Relaxed point defects in HgCdTe2 (R3m)

Each is one defect in a periodic cell, named by the atoms that it adds and removes. Nearby atoms may have rearranged, and its site needn't be the most stable one. Unless it was free, the lattice is the bulk crystal's, which may come from another functional.

One Te vacancy (Cd12Hg12Te23, charge -2), relaxed in r2SCAN+rVV10:
47
Lattice="-9.2294 2.6643 -7.5192 -2.3073 -9.325 -7.5192 -11.5367 1.3321 7.5192" pbc="T T T"
Te -11.419 -6.576 -12.085
Cd -11.368 -3.835 -11.205
Hg -19.722 -5.034 -8.741
Te -4.681 -7.835 -8.483
Te -11.484 -3.897 -8.358
Te -6.891 -3.929 -8.419
Te -9.102 0.188 -8.422
Te -16.328 -4.107 -8.306
Hg -9.202 -5.348 -7.49
Hg -13.893 -5.226 -7.501
Hg -2.529 -9.195 -7.351
Hg -11.416 -1.197 -7.442
Te -18.441 -5.243 -4.973
Te -20.683 -1.313 -4.86
Te -6.87 -1.303 -4.662
Te -13.742 -5.32 -4.572
Te -9.123 -5.315 -4.613
Te -4.547 -5.301 -4.633
Te -16.08 -1.365 -4.649
Te -11.458 -1.301 -4.593
Te -13.789 2.686 -4.63
Cd -11.426 -6.752 -3.859
Cd -16.234 -6.578 -3.853
Cd -18.487 -2.701 -3.767
Cd -4.522 -2.603 -3.739
Cd -11.458 1.383 -3.675
Cd -6.693 1.391 -3.748
Cd -6.807 -6.653 -3.574
Cd -13.802 -2.636 -3.568
Cd -9.139 -2.635 -3.591
Cd -16.094 1.265 -3.645
Te -4.577 -2.663 -0.883
Te -6.943 1.299 -0.903
Te -11.509 1.382 -0.851
Te -16.077 1.655 -0.852
Te -9.41 -2.94 -0.819
Te -13.526 -2.766 -0.758
Hg -12.257 -5.467 -0.475
Hg -14.01 -0.089 -0.174
Hg -6.944 -4.063 -0.058
Hg -9.311 -0.24 -0.145
Hg -16.02 -3.771 0.003
Hg -4.611 0.012 0.04
Hg -18.268 0.11 -0.048
Te -9.152 -0.085 2.771
Te -13.768 0.052 2.814
Cd -11.515 -1.391 3.744

One Te vacancy (Cd12Hg12Te23, charge -3, atomic moments summing to 0.6 μB), relaxed in r2SCAN+rVV10:
47
Lattice="-9.2294 2.6643 -7.5192 -2.3073 -9.325 -7.5192 -11.5367 1.3321 7.5192" pbc="T T T"
Te -11.45 -6.608 -11.979
Cd -11.367 -3.857 -11.208
Hg -19.774 -5.106 -8.633
Te -4.44 -8.077 -8.403
Te -11.545 -3.954 -8.36
Te -6.841 -3.957 -8.423
Te -9.21 0.204 -8.4
Te -16.4 -4.085 -8.322
Hg -13.995 -5.305 -7.559
Hg -9.193 -5.324 -7.537
Hg -11.443 -1.262 -7.476
Hg -22.473 -4.975 -7.312
Te -18.426 -5.268 -4.907
Te -20.698 -1.325 -4.897
Te -9.106 -5.258 -4.652
Te -4.54 -5.309 -4.662
Te -6.87 -1.278 -4.67
Te -13.799 -5.319 -4.639
Te -16.117 -1.314 -4.636
Te -11.489 -1.313 -4.602
Te -13.806 2.693 -4.606
Cd -18.512 -2.694 -3.768
Cd -16.241 -6.599 -3.734
Cd -11.414 -6.589 -3.711
Cd -4.531 -2.612 -3.743
Cd -6.719 1.409 -3.694
Cd -6.811 -6.621 -3.589
Cd -13.846 -2.651 -3.614
Cd -9.136 -2.588 -3.589
Cd -16.15 1.325 -3.626
Cd -11.498 1.356 -3.63
Hg -12.006 -5.246 -1.109
Te -4.614 -2.67 -0.877
Te -9.425 -2.855 -0.804
Te -13.56 -2.824 -0.801
Te -11.601 1.298 -0.806
Te -6.902 1.286 -0.848
Te -16.154 1.656 -0.81
Hg -14.225 -0.216 -0.176
Hg -16.024 -4.019 -0.098
Hg -6.985 -4.044 -0.068
Hg -18.419 0.113 -0.107
Hg -9.305 -0.165 -0.047
Hg -4.517 0.038 0.038
Te -13.777 0.044 2.83
Te -9.204 0.038 2.87
Cd -11.533 -1.428 3.789

One interstitial Te atom (Cd12Hg12Te25, charge -2), relaxed in r2SCAN+rVV10:
49
Lattice="-9.2294 2.6643 -7.5192 -2.3073 -9.325 -7.5192 -11.5367 1.3321 7.5192" pbc="T T T"
Te -11.421 -6.594 -12.099
Cd -8.983 -7.564 -10.971
Cd -10.936 -4.025 -10.927
Te -8.105 -4.639 -9.481
Te -4.629 -8.144 -8.509
Te -9.328 0.056 -8.497
Te -16.212 -4.02 -8.438
Te -11.656 -4.069 -8.157
Hg -5.586 -5.599 -8.039
Hg -7.591 -2.046 -8.047
Hg -18.468 -5.608 -7.721
Hg -14.023 -5.387 -7.404
Hg -22.96 -5.26 -7.392
Hg -11.568 -1.357 -7.422
Hg -9.457 -5.428 -7.004
Te -5.957 -3.466 -6.445
Te -18.258 -5.279 -4.929
Te -15.885 -1.167 -4.729
Te -13.74 -5.302 -4.591
Te -11.336 -1.274 -4.593
Te -13.697 2.814 -4.597
Te -4.04 -5.368 -4.389
Te -6.657 -0.892 -4.402
Te -8.982 -5.201 -4.324
Cd -18.248 -2.507 -4.288
Cd -16.086 -6.694 -3.829
Cd -11.391 -6.569 -3.674
Cd -6.458 -6.485 -3.709
Cd -13.652 -2.611 -3.716
Cd -4.513 -2.645 -3.674
Cd -8.867 -2.381 -3.719
Cd -11.436 1.396 -3.673
Cd -16.021 1.494 -3.717
Te -14.153 -2.806 -0.993
Te -16.423 1.127 -0.994
Te -11.478 -6.613 -0.866
Te -9.241 -2.682 -0.92
Te -11.628 1.285 -0.857
Te -4.595 -2.666 -0.837
Te -7.026 1.303 -0.658
Hg -11.745 -3.824 -0.25
Hg -14.054 -0.131 -0.197
Hg -6.933 -4.022 -0.034
Hg -9.351 -0.089 0.086
Hg -4.678 -0.038 0.098
Te -11.404 -3.798 2.559
Te -13.806 0.026 2.689
Te -9.155 0.098 2.909
Cd -11.527 -1.227 3.702

One interstitial Hg atom (Cd12Hg13Te24, charge +2), relaxed in r2SCAN+rVV10:
49
Lattice="-9.2294 2.6643 -7.5192 -2.3073 -9.325 -7.5192 -11.5367 1.3321 7.5192" pbc="T T T"
Te -11.536 -6.7 -12.215
Cd -11.488 -4.045 -11.341
Te -7.014 -4.071 -8.528
Te -16.134 -4.042 -8.513
Te -11.556 -4.05 -8.518
Te -4.615 -7.966 -8.43
Te -9.149 -0.111 -8.412
Hg -9.326 -5.383 -7.477
Hg -22.958 -5.338 -7.492
Hg -18.452 -5.288 -7.505
Hg -13.861 -5.335 -7.506
Hg -4.687 -5.158 -7.48
Hg -16.485 -1.534 -7.394
Hg -11.618 -1.489 -7.442
Te -13.825 -5.363 -4.701
Te -4.58 -5.382 -4.693
Te -18.442 -5.327 -4.697
Te -9.214 -5.345 -4.686
Te -20.742 -1.354 -4.707
Te -16.098 -1.323 -4.653
Te -11.521 -1.336 -4.66
Te -6.915 -1.318 -4.675
Te -13.823 2.638 -4.664
Cd -11.523 -6.665 -3.792
Cd -6.915 -6.676 -3.824
Cd -16.148 -6.642 -3.803
Cd -18.423 -2.66 -3.836
Cd -13.809 -2.721 -3.8
Cd -9.212 -2.693 -3.821
Cd -4.653 -2.726 -3.824
Cd -16.162 1.349 -3.784
Cd -11.527 1.318 -3.758
Cd -6.903 1.355 -3.797
Hg -2.324 -1.445 -1.874
Te -11.506 -6.656 -0.976
Te -13.829 -2.754 -0.967
Te -9.25 -2.64 -0.989
Te -6.945 1.327 -0.978
Te -16.161 1.374 -0.951
Te -4.731 -2.745 -0.913
Te -11.479 1.335 -0.934
Hg -13.829 -0.041 -0.425
Hg -11.5 -4.018 0.003
Hg -9.205 -0.028 0.031
Hg -18.208 -0.215 0.076
Hg -4.733 0.006 0.065
Te -13.829 -0.025 2.707
Te -9.22 0.005 2.833
Cd -11.475 -1.381 3.728

Hg in place of one Te atom (Cd12Hg13Te23, charge -2), relaxed in r2SCAN+rVV10:
48
Lattice="-9.2294 2.6643 -7.5192 -2.3073 -9.325 -7.5192 -11.5367 1.3321 7.5192" pbc="T T T"
Te -11.627 -6.676 -11.875
Cd -11.39 -3.885 -11.25
Te -4.522 -7.906 -8.38
Te -11.499 -3.972 -8.403
Te -6.771 -3.853 -8.39
Te -9.204 0.009 -8.447
Te -16.272 -3.997 -8.323
Hg -13.902 -5.316 -7.596
Hg -9.101 -5.231 -7.564
Hg -11.529 -1.327 -7.428
Hg -9.417 2.54 -7.237
Hg -20.558 -4.774 -6.673
Te -20.697 -1.366 -4.909
Te -13.823 -5.283 -4.686
Te -9.108 -5.209 -4.723
Te -16.113 -1.303 -4.662
Te -18.37 -5.267 -4.629
Te -4.551 -5.286 -4.624
Te -11.523 -1.322 -4.588
Te -6.873 -1.233 -4.63
Te -13.857 2.73 -4.6
Cd -11.46 -6.577 -3.882
Cd -16.095 -6.709 -3.727
Cd -18.486 -2.591 -3.704
Cd -4.57 -2.606 -3.689
Cd -16.183 1.326 -3.661
Cd -6.859 -6.583 -3.615
Cd -13.873 -2.645 -3.593
Cd -9.151 -2.578 -3.615
Cd -6.815 1.422 -3.613
Cd -11.672 1.299 -3.53
Hg -9.936 -7.536 -1.693
Hg -11.824 -5.214 -1.237
Te -4.593 -2.617 -0.85
Te -13.489 -2.814 -0.798
Te -9.419 -2.796 -0.83
Te -6.91 1.358 -0.79
Te -16.093 1.696 -0.848
Te -11.649 1.279 -0.737
Hg -14.209 -0.215 -0.169
Hg -6.994 -3.947 -0.073
Hg -15.96 -3.827 0.021
Hg -9.29 -0.117 -0.049
Hg -18.301 0.197 0.005
Hg -4.55 0.062 0.063
Te -13.819 -0.006 2.82
Te -9.245 0.009 2.831
Cd -11.553 -1.442 3.697

Hg in place of one Te atom (Cd12Hg13Te23, charge -4), loosely relaxed in r2SCAN+rVV10:
48
Lattice="-9.2294 2.6643 -7.5192 -2.3073 -9.325 -7.5192 -11.5367 1.3321 7.5192" pbc="T T T"
Te -11.606 -6.706 -12.18
Cd -11.42 -4.041 -11.245
Hg -19.17 -4.796 -8.996
Te -11.501 -4.121 -8.386
Te -6.679 -3.851 -8.372
Te -16.202 -4.006 -8.29
Te -4.539 -8.141 -8.154
Te -9.338 0.111 -8.186
Hg -13.908 -5.423 -7.546
Hg -8.995 -5.187 -7.517
Hg -11.491 -1.497 -7.416
Hg -20.896 -4.166 -6.635
Te -18.377 -5.335 -4.684
Te -13.909 -5.321 -4.66
Te -9.159 -5.286 -4.685
Te -20.728 -1.292 -4.723
Te -4.544 -5.301 -4.607
Te -16.129 -1.32 -4.594
Te -6.865 -1.284 -4.608
Te -11.542 -1.369 -4.529
Te -13.879 2.683 -4.525
Cd -11.557 -6.683 -3.782
Cd -18.514 -2.699 -3.695
Cd -4.537 -2.617 -3.661
Cd -6.897 1.45 -3.704
Cd -6.852 -6.603 -3.593
Cd -13.888 -2.69 -3.551
Cd -9.152 -2.632 -3.597
Cd -16.201 1.307 -3.564
Cd -11.536 1.336 -3.573
Cd -16.226 -6.675 -3.465
Hg -13.236 -7.662 -1.62
Hg -11.466 -4.915 -1.42
Te -13.498 -2.87 -0.75
Te -9.272 -2.713 -0.781
Te -4.523 -2.609 -0.809
Te -11.763 1.199 -0.763
Te -7.003 1.427 -0.849
Te -16.163 1.741 -0.761
Hg -6.873 -3.964 -0.061
Hg -14.454 -0.347 -0.09
Hg -15.951 -4.082 -0.044
Hg -9.336 -0.021 -0.036
Hg -18.44 0.233 -0.042
Hg -4.71 0.124 0.102
Te -9.264 -0.071 2.848
Te -13.78 0.031 2.902
Cd -11.588 -1.434 4.019

Hg in place of one Te atom (Cd12Hg13Te23, charge -1, atomic moments summing to 0.7 μB), relaxed in r2SCAN+rVV10:
48
Lattice="-9.2294 2.6643 -7.5192 -2.3073 -9.325 -7.5192 -11.5367 1.3321 7.5192" pbc="T T T"
Te -11.558 -6.643 -11.961
Cd -11.398 -3.861 -11.223
Hg -19.18 -4.94 -9.101
Te -4.568 -7.903 -8.427
Te -11.521 -3.968 -8.387
Te -6.812 -3.895 -8.358
Te -9.175 0.014 -8.442
Te -16.282 -4.004 -8.337
Hg -13.931 -5.333 -7.571
Hg -9.161 -5.253 -7.522
Hg -11.529 -1.311 -7.444
Hg -9.453 2.554 -7.313
Hg -20.587 -4.536 -6.609
Te -20.704 -1.349 -4.894
Te -13.806 -5.274 -4.679
Te -9.121 -5.239 -4.669
Te -16.128 -1.318 -4.662
Te -18.437 -5.254 -4.637
Te -4.541 -5.282 -4.643
Te -11.509 -1.328 -4.606
Te -6.894 -1.271 -4.644
Te -13.841 2.724 -4.604
Cd -16.097 -6.685 -3.791
Cd -11.465 -6.597 -3.837
Cd -18.501 -2.577 -3.672
Cd -4.574 -2.603 -3.715
Cd -16.16 1.304 -3.651
Cd -6.827 -6.589 -3.628
Cd -13.871 -2.622 -3.603
Cd -9.167 -2.596 -3.593
Cd -11.62 1.306 -3.609
Cd -6.828 1.351 -3.599
Hg -11.792 -5.16 -1.252
Te -4.601 -2.635 -0.873
Te -13.506 -2.809 -0.812
Te -9.424 -2.806 -0.805
Te -11.602 1.291 -0.8
Te -6.914 1.346 -0.781
Te -16.068 1.646 -0.836
Hg -6.996 -3.958 -0.059
Hg -14.136 -0.206 -0.148
Hg -15.964 -3.84 0.004
Hg -9.283 -0.119 -0.043
Hg -18.279 0.156 -0.009
Hg -4.567 0.021 0.077
Te -13.812 0.005 2.811
Te -9.214 0.018 2.851
Cd -11.536 -1.403 3.706

Hg in place of one Te atom (Cd12Hg13Te23, charge -3, atomic moments summing to 0.7 μB), relaxed in r2SCAN+rVV10:
48
Lattice="-9.2294 2.6643 -7.5192 -2.3073 -9.325 -7.5192 -11.5367 1.3321 7.5192" pbc="T T T"
Te -11.537 -6.663 -12.149
Cd -11.414 -4.002 -11.185
Hg -19.261 -4.911 -8.807
Te -16.288 -4.062 -8.368
Te -11.539 -3.997 -8.342
Te -6.805 -3.929 -8.327
Te -9.26 0.191 -8.261
Te -4.46 -8.119 -8.242
Hg -13.936 -5.37 -7.521
Hg -9.155 -5.287 -7.499
Hg -11.518 -1.327 -7.434
Hg -20.85 -4.093 -6.468
Te -18.386 -5.324 -4.681
Te -13.875 -5.325 -4.665
Te -20.717 -1.287 -4.702
Te -9.195 -5.314 -4.646
Te -4.531 -5.322 -4.647
Te -16.152 -1.337 -4.634
Te -11.518 -1.325 -4.575
Te -6.877 -1.271 -4.646
Te -13.827 2.674 -4.573
Cd -11.546 -6.67 -3.678
Cd -6.843 -6.607 -3.662
Cd -18.514 -2.7 -3.651
Cd -9.147 -2.631 -3.663
Cd -4.569 -2.639 -3.725
Cd -6.87 1.43 -3.657
Cd -16.205 -6.653 -3.551
Cd -13.872 -2.669 -3.625
Cd -16.171 1.306 -3.633
Cd -11.494 1.355 -3.601
Hg -13.19 -7.616 -1.431
Hg -11.585 -4.922 -1.261
Te -9.352 -2.765 -0.85
Te -4.624 -2.671 -0.864
Te -13.581 -2.812 -0.809
Te -11.669 1.253 -0.791
Te -6.928 1.325 -0.816
Te -16.146 1.626 -0.815
Hg -16.004 -4.047 -0.062
Hg -18.428 0.154 -0.061
Hg -6.991 -4.043 -0.036
Hg -14.22 -0.221 -0.036
Hg -9.313 -0.075 -0.009
Hg -4.602 0.012 0.088
Te -9.241 -0.034 2.846
Te -13.793 0.026 2.895
Cd -11.552 -1.401 3.949

Cd in place of one Te atom (Cd13Hg12Te23, charge -2), loosely relaxed in r2SCAN+rVV10:
48
Lattice="-9.2294 2.6643 -7.5192 -2.3073 -9.325 -7.5192 -11.5367 1.3321 7.5192" pbc="T T T"
Te -11.584 -6.681 -11.94
Cd -11.472 -3.97 -11.113
Hg -19.622 -5.036 -8.943
Te -4.448 -8.038 -8.443
Te -9.184 0.153 -8.447
Te -16.403 -4.081 -8.345
Te -11.545 -3.932 -8.296
Te -6.783 -3.926 -8.272
Hg -13.994 -5.312 -7.637
Hg -9.189 -5.312 -7.573
Hg -22.64 -5.101 -7.512
Hg -11.458 -1.225 -7.439
Cd -20.575 -3.83 -6.274
Te -13.843 -5.303 -4.727
Te -9.101 -5.256 -4.716
Te -18.48 -5.23 -4.724
Te -20.686 -1.389 -4.675
Te -16.109 -1.313 -4.679
Te -4.537 -5.326 -4.646
Te -11.498 -1.322 -4.594
Te -6.892 -1.266 -4.649
Te -13.819 2.688 -4.597
Cd -11.447 -6.611 -3.917
Cd -16.135 -6.689 -3.782
Cd -4.602 -2.648 -3.704
Cd -16.153 1.315 -3.65
Cd -6.845 -6.62 -3.619
Cd -13.85 -2.656 -3.647
Cd -9.158 -2.626 -3.613
Cd -6.869 1.386 -3.618
Cd -18.364 -2.631 -3.55
Cd -11.588 1.304 -3.527
Hg -11.827 -5.131 -1.445
Te -4.612 -2.668 -0.863
Te -13.514 -2.838 -0.833
Te -9.416 -2.835 -0.818
Te -6.851 1.291 -0.797
Te -16.135 1.694 -0.836
Te -11.648 1.265 -0.732
Hg -14.239 -0.234 -0.236
Hg -6.992 -4.046 -0.117
Hg -9.272 -0.124 -0.135
Hg -15.948 -4 -0.039
Hg -18.353 0.161 -0.044
Hg -4.472 0.006 0.079
Te -13.873 -0.005 2.775
Te -9.201 -0.007 2.782
Cd -11.558 -1.27 3.729

Cd in place of one Te atom (Cd13Hg12Te23, charge -4), loosely relaxed in r2SCAN+rVV10:
48
Lattice="-9.2294 2.6643 -7.5192 -2.3073 -9.325 -7.5192 -11.5367 1.3321 7.5192" pbc="T T T"
Te -11.592 -6.689 -11.802
Cd -11.443 -3.926 -11.172
Cd -19.908 -5.094 -8.838
Te -16.305 -4.146 -8.445
Te -6.689 -3.862 -8.353
Te -4.319 -8.251 -8.296
Te -11.502 -4.012 -8.336
Te -9.345 0.329 -8.304
Hg -13.944 -5.397 -7.695
Hg -9.045 -5.206 -7.566
Hg -11.495 -1.3 -7.581
Hg -22.086 -4.896 -7
Hg -19.285 -3.024 -6.937
Te -13.861 -5.386 -4.788
Te -9.122 -5.268 -4.713
Te -4.538 -5.32 -4.711
Te -11.568 -1.358 -4.664
Te -16.142 -1.347 -4.688
Te -6.891 -1.259 -4.713
Te -13.875 2.648 -4.669
Te -18.359 -5.353 -4.647
Te -20.735 -1.243 -4.62
Cd -11.455 -6.696 -3.865
Cd -4.572 -2.626 -3.762
Cd -6.822 -6.652 -3.714
Cd -13.881 -2.756 -3.676
Cd -18.494 -2.701 -3.658
Cd -9.179 -2.591 -3.706
Cd -16.243 1.32 -3.704
Cd -6.81 1.394 -3.655
Cd -16.146 -6.733 -3.602
Cd -11.653 1.262 -3.576
Hg -12.24 -5.412 -1.47
Te -13.514 -2.97 -0.856
Te -9.431 -2.695 -0.916
Te -4.693 -2.713 -0.909
Te -16.28 1.804 -0.895
Te -11.774 1.185 -0.776
Te -6.856 1.383 -0.815
Hg -14.535 -0.384 -0.389
Hg -15.987 -4.19 -0.163
Hg -7.104 -4.097 -0.184
Hg -9.284 -0.011 -0.225
Hg -18.55 0.236 -0.166
Hg -4.499 0.007 -0.065
Te -9.295 -0.05 2.705
Te -13.85 0.011 2.738
Cd -11.627 -1.287 3.909

Cd in place of one Te atom (Cd13Hg12Te23, charge -1, atomic moments summing to 0.6 μB), relaxed in r2SCAN+rVV10:
48
Lattice="-9.2294 2.6643 -7.5192 -2.3073 -9.325 -7.5192 -11.5367 1.3321 7.5192" pbc="T T T"
Te -11.505 -6.641 -11.985
Cd -11.456 -3.906 -11.122
Hg -19.683 -5.085 -8.855
Te -4.481 -7.995 -8.445
Te -9.164 0.11 -8.448
Te -16.415 -4.082 -8.334
Te -11.539 -3.943 -8.309
Te -6.822 -3.947 -8.281
Hg -14.002 -5.299 -7.626
Hg -9.208 -5.323 -7.513
Hg -11.493 -1.238 -7.456
Hg -22.831 -5.197 -7.441
Cd -20.581 -3.879 -6.274
Te -13.815 -5.281 -4.712
Te -9.119 -5.264 -4.651
Te -4.539 -5.322 -4.651
Te -18.464 -5.233 -4.743
Te -20.682 -1.383 -4.729
Te -16.118 -1.311 -4.677
Te -6.879 -1.276 -4.657
Te -11.484 -1.329 -4.617
Te -13.817 2.709 -4.62
Cd -11.463 -6.615 -3.883
Cd -16.092 -6.695 -3.793
Cd -4.572 -2.64 -3.734
Cd -6.829 -6.617 -3.6
Cd -18.387 -2.628 -3.564
Cd -13.854 -2.624 -3.64
Cd -9.146 -2.606 -3.602
Cd -16.13 1.309 -3.645
Cd -11.586 1.307 -3.635
Cd -6.804 1.353 -3.613
Hg -11.927 -5.163 -1.334
Te -4.619 -2.672 -0.889
Te -9.43 -2.851 -0.817
Te -13.53 -2.794 -0.832
Te -11.574 1.307 -0.825
Te -6.869 1.296 -0.799
Te -16.117 1.671 -0.837
Hg -14.148 -0.17 -0.258
Hg -7.003 -4.047 -0.094
Hg -9.274 -0.153 -0.116
Hg -15.957 -3.947 -0.032
Hg -18.319 0.129 -0.04
Hg -4.505 -0.017 0.06
Te -13.838 0.004 2.748
Te -9.177 0.008 2.799
Cd -11.536 -1.256 3.724

Cd in place of one Te atom (Cd13Hg12Te23, charge -3, atomic moments summing to 0.6 μB), loosely relaxed in r2SCAN+rVV10:
48
Lattice="-9.2294 2.6643 -7.5192 -2.3073 -9.325 -7.5192 -11.5367 1.3321 7.5192" pbc="T T T"
Te -11.591 -6.697 -12.001
Cd -11.461 -4.004 -11.159
Hg -19.562 -4.973 -9.006
Te -4.459 -8.154 -8.365
Te -9.293 0.205 -8.371
Te -16.376 -4.088 -8.333
Te -11.544 -4.035 -8.331
Te -6.708 -3.877 -8.258
Hg -14.014 -5.377 -7.631
Hg -9.099 -5.256 -7.577
Hg -22.359 -4.929 -7.508
Hg -11.481 -1.34 -7.483
Cd -20.07 -3.584 -6.469
Te -13.875 -5.32 -4.731
Te -9.113 -5.261 -4.714
Te -16.109 -1.308 -4.652
Te -18.415 -5.259 -4.633
Te -4.542 -5.33 -4.644
Te -20.699 -1.328 -4.629
Te -11.519 -1.343 -4.594
Te -6.89 -1.264 -4.647
Te -13.846 2.68 -4.594
Cd -11.488 -6.635 -3.904
Cd -16.135 -6.718 -3.679
Cd -4.585 -2.641 -3.71
Cd -6.851 -6.626 -3.614
Cd -13.861 -2.682 -3.616
Cd -9.161 -2.622 -3.608
Cd -16.177 1.324 -3.618
Cd -6.88 1.409 -3.638
Cd -18.387 -2.616 -3.531
Cd -11.583 1.307 -3.548
Hg -11.78 -5.125 -1.488
Te -4.63 -2.678 -0.858
Te -13.504 -2.888 -0.804
Te -9.42 -2.811 -0.806
Te -6.944 1.34 -0.808
Te -16.179 1.742 -0.805
Te -11.752 1.205 -0.747
Hg -14.441 -0.343 -0.282
Hg -15.937 -4.119 -0.075
Hg -7.008 -4.048 -0.142
Hg -9.342 -0.117 -0.121
Hg -18.458 0.241 -0.085
Hg -4.577 0.04 0.038
Te -13.859 -0.002 2.763
Te -9.237 -0.035 2.782
Cd -11.582 -1.283 3.831

One interstitial Cd atom (Cd25Hg24Te48, charge +2), relaxed in r2SCAN+rVV10:
97
Lattice="13.844 7.9929 0 13.844 -7.9929 0 -4.6147 5.3286 -15.0384" pbc="T T T"
Hg 9.35 -2.592 -14.971
Hg 2.294 1.339 -15.003
Hg 11.562 1.34 -15.013
Hg 4.644 5.327 -14.995
Hg 9.228 5.315 -14.988
Hg 13.856 5.35 -14.982
Hg 0.023 5.353 -15.004
Hg 18.354 5.401 -14.96
Hg 6.924 9.199 -14.963
Hg 15.81 1.133 -14.888
Hg 6.917 1.721 -14.895
Hg 11.859 9.13 -14.901
Te 9.242 -2.658 -12.176
Te 11.576 1.342 -12.208
Te 2.304 1.354 -12.203
Te 16.191 1.36 -12.154
Te 4.635 5.318 -12.198
Te 9.248 5.325 -12.185
Te 18.47 5.343 -12.17
Te 0.033 5.367 -12.202
Te 13.828 5.362 -12.184
Te 6.934 9.336 -12.173
Te 6.942 1.324 -12.145
Te 11.535 9.335 -12.142
Cd 4.593 0.023 -11.272
Cd 9.292 0.013 -11.273
Cd 13.877 0.029 -11.253
Cd -2.262 4.038 -11.297
Cd 2.318 4.012 -11.277
Cd 6.942 4.004 -11.273
Cd 11.55 3.989 -11.262
Cd 16.138 4.05 -11.293
Cd 4.65 7.968 -11.272
Cd 9.224 7.978 -11.253
Cd 20.78 4.008 -11.25
Cd 13.864 8.02 -11.246
Te 11.55 -3.969 -8.48
Te 4.626 0.012 -8.459
Te 9.235 0.003 -8.46
Te 18.458 0.005 -8.459
Te 2.322 4.008 -8.468
Te 6.915 3.999 -8.462
Te 16.176 3.994 -8.478
Te 13.854 0.003 -8.447
Te 11.548 3.933 -8.445
Te 20.77 4.009 -8.443
Te 9.192 8.032 -8.433
Te 13.916 8.033 -8.433
Hg 11.56 6.662 -7.962
Hg 6.931 -1.311 -7.519
Hg 11.546 -1.31 -7.529
Hg 16.162 -1.332 -7.521
Hg 0.003 2.735 -7.523
Hg 4.619 2.673 -7.528
Hg 9.187 2.658 -7.524
Hg 13.914 2.657 -7.519
Hg 18.477 2.663 -7.524
Hg 23.106 2.735 -7.517
Hg 6.894 6.64 -7.52
Hg 16.211 6.627 -7.516
Te 13.868 -5.315 -4.705
Te 6.929 -1.327 -4.695
Te 11.543 -1.33 -4.706
Te 16.159 -1.331 -4.696
Te 20.755 -1.318 -4.697
Te 9.238 2.644 -4.702
Te 13.851 2.649 -4.699
Te 4.631 2.673 -4.705
Te 18.455 2.671 -4.702
Te 23.059 2.679 -4.698
Te 11.54 6.661 -4.73
Te 16.175 6.678 -4.7
Cd 18.463 -2.666 -3.802
Cd 9.244 -2.647 -3.806
Cd 13.847 -2.65 -3.804
Cd 2.332 1.35 -3.801
Cd 6.924 1.338 -3.804
Cd 11.545 1.323 -3.796
Cd 16.167 1.33 -3.798
Cd 20.755 1.344 -3.795
Cd 25.386 1.413 -3.796
Cd 9.166 5.289 -3.797
Cd 13.918 5.294 -3.791
Cd 18.472 5.33 -3.799
Cd 11.533 6.659 -1.815
Te 13.892 -2.652 -0.972
Te 9.182 -2.644 -0.976
Te 18.44 -2.619 -0.969
Te 6.955 1.293 -0.973
Te 11.548 1.285 -0.972
Te 16.147 1.275 -0.965
Te 2.363 1.363 -0.975
Te 20.726 1.359 -0.97
Te 18.491 5.369 -0.966
Te 25.386 1.422 -0.902
Te 9.16 5.292 -0.9
Te 13.925 5.285 -0.898

One Hg vacancy (Cd24Hg23Te48, charge -2), relaxed in r2SCAN+rVV10:
95
Lattice="13.844 7.9929 0 13.844 -7.9929 0 -4.6147 5.3286 -15.0384" pbc="T T T"
Te 9.236 -2.662 -12.524
Te 6.947 1.299 -12.254
Te 6.932 9.365 -12.253
Te 2.309 1.33 -12.218
Te 11.515 1.31 -12.24
Te 16.15 1.332 -12.218
Te -0.028 5.319 -12.24
Te 4.617 5.327 -12.215
Te 9.23 5.332 -12.219
Te 13.847 5.333 -12.21
Te 18.5 5.315 -12.246
Te 11.525 9.361 -12.248
Cd 9.231 -0.155 -11.337
Cd 4.635 -0.015 -11.325
Cd 13.828 -0.01 -11.323
Cd 6.927 3.949 -11.33
Cd 2.279 4.011 -11.315
Cd 11.537 3.964 -11.319
Cd 16.19 4.018 -11.319
Cd -2.44 4.077 -11.332
Cd 20.913 4.078 -11.33
Cd 4.653 8.016 -11.332
Cd 9.227 8.02 -11.329
Cd 13.807 8.02 -11.315
Te 11.54 -4.001 -8.486
Te 4.609 -0.008 -8.479
Te 9.226 -0.013 -8.491
Te 13.839 0.003 -8.474
Te 18.458 0 -8.486
Te 2.296 3.99 -8.472
Te 6.916 3.985 -8.482
Te 11.536 3.997 -8.477
Te 16.154 4.006 -8.475
Te 20.782 3.991 -8.481
Te 9.234 7.989 -8.483
Te 13.839 7.994 -8.477
Hg 6.921 -1.338 -7.523
Hg 11.53 -1.342 -7.525
Hg 16.152 -1.333 -7.53
Hg 9.23 2.648 -7.535
Hg -0.014 2.661 -7.475
Hg 4.604 2.655 -7.516
Hg 13.85 2.671 -7.516
Hg 18.468 2.671 -7.531
Hg 23.088 2.661 -7.508
Hg 6.926 6.655 -7.537
Hg 11.538 6.66 -7.489
Hg 16.142 6.671 -7.48
Te 13.844 -5.361 -4.66
Te 6.913 -1.338 -4.686
Te 11.539 -1.34 -4.687
Te 16.145 -1.338 -4.693
Te 20.767 -1.336 -4.698
Te 23.095 2.645 -4.668
Te 4.6 2.655 -4.677
Te 9.229 2.662 -4.697
Te 13.842 2.681 -4.677
Te 18.456 2.667 -4.691
Te 11.553 6.663 -4.67
Te 16.127 6.675 -4.665
Cd 9.223 -2.673 -3.754
Cd 18.46 -2.667 -3.751
Cd 6.921 1.334 -3.75
Cd 11.54 1.326 -3.751
Cd 16.145 1.328 -3.751
Cd 20.766 1.334 -3.75
Cd 13.844 -2.695 -3.738
Cd 9.243 5.335 -3.746
Cd 18.431 5.34 -3.736
Cd 2.325 1.34 -3.6
Cd 25.372 1.324 -3.602
Cd 13.841 5.313 -3.61
Te 9.25 -2.693 -0.93
Te 13.837 -2.708 -0.922
Te 18.424 -2.682 -0.929
Te 6.896 1.314 -0.928
Te 20.805 1.315 -0.927
Te 11.543 1.374 -0.929
Te 16.142 1.357 -0.928
Te 9.245 5.343 -0.93
Te 18.414 5.343 -0.92
Te 25.716 1.13 -0.84
Te 2.002 1.154 -0.837
Te 13.839 5.699 -0.848
Hg 11.512 -4.218 -0.11
Hg 16.158 -4.195 -0.087
Hg 4.456 0.104 -0.088
Hg 23.254 0.106 -0.098
Hg 11.709 4.103 -0.106
Hg 15.952 4.077 -0.098
Hg 9.239 -0.006 -0.026
Hg 13.835 -0.046 -0.035
Hg 18.461 0.004 -0.019
Hg 6.939 4.01 -0.032
Hg 20.721 4.012 -0.033
